Computed properties of Mn4Co3Pt (P4/mmm)

This crystal was built from Mn4Co3Ni (P4/mmm; itself a constructed crystal) by replacing Ni by Pt.

The geometry is from PBEsol (VASP, 500 eV cutoff) under symmetry constraints. Single-point runs followed with the hybrid HSE06 (our DFT code).

Computing times, on virtual CPUs of a shared AMD EPYC server
Method | k-points | One run
PBEsol (VASP) | 13×13×3 | not given
OFR2 (VASP) | 13×13×3 | not given
r2SCAN (our DFT code) | 13×13×3 | 80 s on 1 CPU
HSE06 (our DFT code) | 11×11×3 | 63 s on 12 CPUs
PBEsol+DMFT (w2dynamics) | 16×16×4 | not given
One run is the wall time to compute the 8-atom cell from scratch, at fixed geometry with those k-points, plus any analysis of its bands, orbitals and charges, which differs between methods. DMFT's k-points and times are for primitive cells, which can have fewer atoms, and one run covers its bands and all the iterations of its loop.

The formation energy's elemental references include antiferromagnetic fcc Mn. The anisotropy is the energy with the spins across an axis, as a mean over such directions, less that with them along it. Here that axis is the crystal's main axis of symmetry. It is the spin-orbit part alone, with no dipolar or shape energy, for a perfectly ordered crystal at 0 K, from the magnetic force theorem on a finer k-mesh than the one listed (in the first method, 23×23×6). In tests on 17 metals, PBEsol gave the measured sign for 16, but came within a factor of two for only 10. HSE06 tends to make a metal's bands too wide and its moments too large, so a GGA is often nearer to measurement. The spins were started parallel, and another order may lie lower.

Formation energy (eV/atom): PBEsol gives −0.030
Spin moment per atom (μB): PBEsol gives 2.11, HSE06 gives 2.46
Volume per atom (Å³): PBEsol gives 11.96
Magnetocrystalline anisotropy (positive for an easy axis), in meV/atom: PBEsol gives 0.213

It has no band gap in PBEsol, and the states at the Fermi level are mainly Mn d and Co d. It has none in HSE06 either. In our DFT code, PBEsol gives a magnetocrystalline anisotropy (positive for an easy axis) of 0.248 meV/atom. LDA in our DFT code disagrees on the magnetocrystalline anisotropy (positive for an easy axis), giving 0.456 meV/atom. r2SCAN in our DFT code disagrees on the formation energy, giving −0.287 eV/atom. Dynamical mean-field theory (PBEsol+DMFT in w2dynamics; U = 7.3 eV and J = 0.88 eV on Co d; U = 6 eV and J = 0.76 eV on Mn d) describes the paramagnet at 600 K. Such results depend on U and J. The paramagnet is a bad metal, in which d electrons of Mn scatter too strongly to form quasiparticles, so it has no mass enhancement. It has unscreened d moments of up to 3.5 μB.

At 0 K, PBEsol in our DFT code finds no imaginary vibration at the zone centre.

The crystal is tetragonal (P4/mmm). Its primitive cell in POSCAR format:
Mn4Co3Pt
1.0
2.866 0 0
0 2.866 0
0 0 11.6468
Mn Co Pt
4 3 1
Direct
0 0 0.1182
0 0 0.8818
0 0 0.356
0 0 0.644
0.5 0.5 0
0.5 0.5 0.2377
0.5 0.5 0.7623
0.5 0.5 0.5